Monoclinic PbB2SeS3 from first principles

PbB2SeS3 was derived from PbB2Se4 (I422; itself a constructed crystal) by replacing 75% of the Se by S in an ordered pattern.

We optimised the atoms and lattice with plane-wave r2SCAN in our DFT code, keeping the symmetry. We then ran the hybrid HSE06 (our DFT code) on the result. For comparison we relaxed it with PBEsol (our DFT code).

Computing times, on virtual CPUs of a shared Intel Xeon server
Method | k-points | One run
r2SCAN (our DFT code) | 6×6×6 | 2 min on 1 CPU
PBEsol (our DFT code) | 6×6×6 | 65 s on 1 CPU
SCAN (VASP) | 6×6×6 | not given
TASK (GPAW) | 6×6×6 | not given
HSE06 (our DFT code) | 3×3×3 | 87 s on 1 CPU
CAM-B3LYP (our DFT code) | 3×3×3 | 2.2 min on 1 CPU
RPA@r2SCAN (VASP) | n/a | not given
One run is the wall time to compute the 7-atom cell from scratch, at fixed geometry with those k-points, plus any analysis of its bands, orbitals and charges, which differs between methods. The RPA's time for a cell covers about twenty starts of its program, on the primitive cell and several k-meshes, which count as one run.

Spin-orbit coupling is left out of the properties listed below, though the crystal holds Pb. The formation energy's elemental references include the S8 molecule.

The crystal is monoclinic (C2). Its primitive cell in fractional coordinates:
a, b, c = 5.825, 5.825, 5.859 Å; α, β, γ = 102.37°, 102.37°, 126.39°
B 0.5093 0.0034 0.4998
B 0.9966 0.4907 0.5002
S 0.9003 0.3933 0.7789
S 0.3861 0.6139 0.5
S 0.6067 0.0997 0.2211
Se 0.1001 0.8999 0.5
Pb 0.0009 0.9991 0

Band gap (eV): r2SCAN gives 2.37, HSE06 gives 2.90, PBEsol gives 2.06
Formation energy (eV/atom): r2SCAN gives −0.503, PBEsol gives −0.433
Volume per atom (Å³): r2SCAN gives 20.12, PBEsol gives 19.41
Mean static permittivity: r2SCAN gives 29.4, PBEsol gives 24.8
Bulk modulus (GPa): PBEsol gives 50
Harmonic-mean electron mass (m_e): r2SCAN gives 0.843

In r2SCAN the gap is indirect; the valence edge is mainly S p and Se p. CAM-B3LYP typically makes a semiconductor's gap 2.5 eV too wide. The hybrid CAM-B3LYP in our DFT code disagrees on the band gap, giving 5.54 eV. The cohesive energies that follow leave out zero-point motion and spin-orbit coupling. Auxiliary-field quantum Monte Carlo (AFQMC, in our DFT code with VASP) gives a cohesive energy of 4.36 ± 0.09 eV/atom at the r2SCAN geometry, while PBEsol gives 4.68, r2SCAN gives 4.27, Hartree-Fock gives 2.55 and the RPA on Hartree-Fock's orbitals gives 3.96.

At 0 K, r2SCAN finds no imaginary vibration at the zone centre. Its r2SCAN energy of mixing from PbB2Se4 and PbB2S4 in the I422 structure is +4 meV/atom. The RPA's numerical error is about 5 meV per atom in a crystal with a clear gap and 15 in one without, or at times three times that, so it doesn't resolve smaller differences. In RPA@r2SCAN (VASP), at the r2SCAN geometry, this crystal's formation energy from the elements is −0.571 eV/atom, and its energy of mixing from PbB2Se4 and PbB2S4 in the I422 structure is 7.1 meV/atom.